Relaxed structures from a DFT study of these cases:
- interstitial N in Fe (Im-3m); ferromagnetic
- a neutral Fe vacancy in Fe (Im-3m); ferromagnetic
- N trapped at a vacancy in Fe (Im-3m); ferromagnetic
- N migration by the interstitial mechanism in Fe (Im-3m); ferromagnetic

They can include metastable forms, forms that only their symmetry keeps from distorting, and reference structures, such as a clean host or a free molecule. Many lattices were held, and may come from another functional. Learned potentials proposed many of the starting structures, and made any amorphous part.

A supercell (108 Fe and 1 N atoms, net moment 245.6 μB), relaxed in RPBE:
109
Lattice="-8.5853 0 -8.5853 8.5853 -8.5853 0 -8.5853 -8.5853 0" pbc="T T T"
Fe -5.731 -14.318 -8.581
Fe -11.449 -11.45 -8.577
Fe -8.585 -11.454 -8.579
Fe -5.72 -11.45 -8.577
Fe -2.853 -11.437 -8.581
Fe -11.452 -8.585 -8.578
Fe -8.585 -8.585 -8.573
Fe -5.717 -8.585 -8.578
Fe -11.449 -5.719 -8.577
Fe -8.585 -5.715 -8.579
Fe -5.72 -5.719 -8.577
Fe -2.853 -5.733 -8.581
Fe -5.731 -2.852 -8.581
Fe -7.179 -15.766 -7.154
Fe -10.012 -12.889 -7.154
Fe -7.157 -12.889 -7.154
Fe -4.292 -12.877 -7.154
Fe -12.886 -10.012 -7.154
Fe -10.017 -10.019 -7.154
Fe -7.152 -10.019 -7.154
Fe -4.283 -10.012 -7.154
Fe -1.404 -9.989 -7.154
N 0.002 -8.585 -7.154
Fe -12.886 -7.157 -7.154
Fe -10.017 -7.151 -7.154
Fe -7.152 -7.151 -7.154
Fe -4.283 -7.157 -7.154
Fe -1.404 -7.181 -7.154
Fe -10.012 -4.281 -7.154
Fe -7.157 -4.281 -7.154
Fe -4.292 -4.292 -7.154
Fe -7.18 -1.403 -7.154
Fe -5.731 -14.318 -5.726
Fe -8.585 -11.454 -5.729
Fe -5.72 -11.45 -5.731
Fe 0 -11.451 -5.696
Fe -2.853 -11.437 -5.726
Fe -11.451 -8.585 -5.729
Fe -8.585 -8.585 -5.735
Fe -5.718 -8.585 -5.729
Fe -2.868 -8.585 -5.697
Fe 2.87 -8.585 -5.697
Fe -11.45 -5.719 -5.731
Fe -8.585 -5.716 -5.729
Fe -5.72 -5.719 -5.731
Fe -2.853 -5.732 -5.726
Fe 0 -5.719 -5.696
Fe -5.731 -2.852 -5.726
Fe -2.864 -2.865 -5.731
Fe 0 -8.585 -5.386
Fe -4.292 -15.732 -4.292
Fe -7.147 -12.878 -4.291
Fe -4.292 -12.877 -4.3
Fe -1.437 -12.877 -4.291
Fe -10.022 -10.023 -4.313
Fe -7.147 -10.023 -4.313
Fe -4.292 -10.023 -4.292
Fe -10.022 -7.147 -4.313
Fe -7.147 -7.147 -4.313
Fe -4.292 -7.147 -4.292
Fe -7.147 -4.292 -4.291
Fe -4.292 -4.292 -4.3
Fe -1.437 -4.293 -4.291
Fe -4.292 -1.437 -4.292
Fe -1.457 -10.042 -4.229
Fe 1.458 -10.042 -4.23
Fe -1.457 -7.128 -4.23
Fe 1.458 -7.128 -4.23
Fe -2.872 -14.299 -2.875
Fe -8.585 -11.456 -2.884
Fe -5.713 -11.457 -2.875
Fe -11.456 -8.585 -2.884
Fe -8.585 -8.585 -2.928
Fe -5.714 -8.585 -2.884
Fe -8.585 -5.714 -2.884
Fe -5.713 -5.713 -2.875
Fe -2.872 -2.871 -2.875
Fe -5.713 -14.298 -2.848
Fe -2.872 -11.457 -2.848
Fe 0.001 -11.456 -2.838
Fe -2.87 -8.585 -2.838
Fe 0 -8.585 -2.795
Fe 2.872 -8.585 -2.839
Fe -2.872 -5.713 -2.848
Fe 0.001 -5.714 -2.838
Fe -5.713 -2.871 -2.848
Fe -1.457 -15.714 -1.493
Fe -7.127 -10.041 -1.493
Fe -7.127 -7.129 -1.492
Fe -1.457 -1.456 -1.493
Fe -4.292 -12.878 -1.423
Fe -1.438 -12.878 -1.431
Fe 1.439 -12.878 -1.431
Fe -4.292 -10.023 -1.431
Fe -1.437 -10.023 -1.409
Fe 1.438 -10.023 -1.409
Fe 4.293 -10.023 -1.431
Fe -4.292 -7.147 -1.431
Fe -1.437 -7.147 -1.409
Fe 1.438 -7.147 -1.409
Fe 4.293 -7.147 -1.431
Fe -4.292 -4.292 -1.423
Fe -1.438 -4.292 -1.431
Fe 1.439 -4.292 -1.431
Fe -8.585 -8.585 -0.336
Fe 0.001 -14.304 -0.027
Fe -5.716 -8.585 -0.025
Fe 5.717 -8.585 -0.026
Fe 0.001 -2.866 -0.027

A supercell (107 Fe and 1 N atoms, net moment 243.8 μB), relaxed in RPBE:
108
Lattice="-8.5853 0 -8.5853 8.5853 -8.5853 0 -8.5853 -8.5853 0" pbc="T T T"
Fe -7.204 -15.812 -7.226
Fe -7.153 -12.887 -7.153
Fe -4.294 -12.878 -7.152
Fe -7.152 -10.019 -7.152
Fe -4.296 -10.019 -7.152
Fe -1.417 -9.977 -7.194
Fe -7.152 -7.152 -7.152
Fe -4.296 -7.153 -7.152
Fe -1.416 -7.195 -7.195
Fe -7.153 -4.284 -7.153
Fe -4.294 -4.294 -7.152
Fe -7.204 -1.359 -7.226
Fe -10.019 -12.883 -7.15
Fe -12.85 -10.031 -7.14
Fe -10.006 -10.021 -7.149
Fe -10.006 -7.15 -7.149
Fe -12.85 -7.14 -7.14
Fe -10.019 -4.288 -7.15
Fe -5.737 -14.325 -5.739
Fe -2.858 -14.304 -5.718
Fe -5.729 -11.451 -5.72
Fe -8.583 -11.45 -5.721
Fe -2.867 -11.448 -5.723
Fe -14.303 -8.585 -5.726
Fe -11.437 -8.586 -5.719
Fe -8.581 -8.586 -5.722
Fe -5.726 -8.586 -5.72
Fe -2.859 -8.586 -5.732
Fe -0.01 -8.585 -5.688
Fe -8.584 -5.722 -5.721
Fe -5.729 -5.721 -5.72
Fe -2.867 -5.723 -5.723
Fe -0.001 -5.741 -5.741
Fe -2.858 -2.868 -5.718
Fe -8.586 -2.845 -5.741
Fe -5.737 -2.846 -5.739
Fe -4.294 -15.738 -4.292
Fe -7.161 -12.878 -4.293
Fe -4.302 -12.878 -4.293
Fe -1.429 -12.878 -4.292
Fe -10.019 -10.021 -4.287
Fe -7.153 -10.018 -4.284
Fe -4.294 -10.019 -4.293
Fe -1.434 -10.021 -4.297
Fe 1.432 -10.018 -4.301
Fe -10.019 -7.15 -4.287
Fe -7.153 -7.154 -4.284
Fe -4.294 -7.153 -4.293
Fe -1.434 -7.15 -4.298
Fe 1.432 -7.154 -4.301
Fe -7.161 -4.293 -4.293
Fe -4.302 -4.293 -4.293
Fe -1.429 -4.293 -4.293
Fe -4.294 -1.433 -4.292
Fe -2.867 -14.309 -2.862
Fe -2.858 -11.453 -2.867
Fe 0.002 -11.45 -2.864
Fe -8.598 -8.586 -2.897
Fe -5.718 -8.586 -2.859
Fe -2.852 -8.586 -2.866
Fe 0.004 -8.586 -2.863
Fe 2.859 -8.586 -2.865
Fe 5.726 -8.586 -2.853
Fe -2.858 -5.718 -2.867
Fe 0.002 -5.721 -2.864
Fe 2.856 -5.721 -2.865
Fe -5.729 -2.866 -2.865
Fe -2.867 -2.862 -2.862
Fe -5.737 -11.431 -2.846
Fe -8.586 -5.741 -2.844
Fe -5.737 -5.74 -2.846
Fe -0.001 -2.845 -2.844
Fe -1.417 -15.78 -1.391
Fe -4.294 -12.879 -1.433
Fe -1.434 -12.883 -1.435
Fe 1.432 -12.887 -1.432
Fe -4.264 -10.031 -1.445
Fe -1.421 -10.021 -1.435
Fe 1.434 -10.019 -1.433
Fe 4.289 -10.019 -1.433
Fe -7.204 -9.945 -1.359
Fe -7.205 -7.226 -1.359
Fe -1.421 -7.15 -1.435
Fe 1.434 -7.152 -1.433
Fe 4.289 -7.153 -1.433
Fe -4.264 -7.14 -1.445
Fe -4.294 -4.292 -1.433
Fe -1.434 -4.288 -1.435
Fe 1.432 -4.284 -1.432
Fe -1.417 -1.391 -1.391
Fe -0.011 -14.273 0.001
Fe -2.852 -11.452 0
Fe 2.859 -11.451 0
Fe -5.718 -11.445 0.001
Fe 0.004 -11.449 0
Fe 5.726 -11.438 0
N -7.28 -8.584 0
Fe -5.468 -8.585 0.001
Fe -2.82 -8.586 0
Fe 0.01 -8.586 0
Fe 2.857 -8.586 0
Fe 5.68 -8.586 0
Fe -5.718 -5.726 0
Fe -2.852 -5.719 0
Fe 0.004 -5.722 0
Fe 2.859 -5.72 0
Fe 5.726 -5.733 0
Fe -0.01 -2.898 0
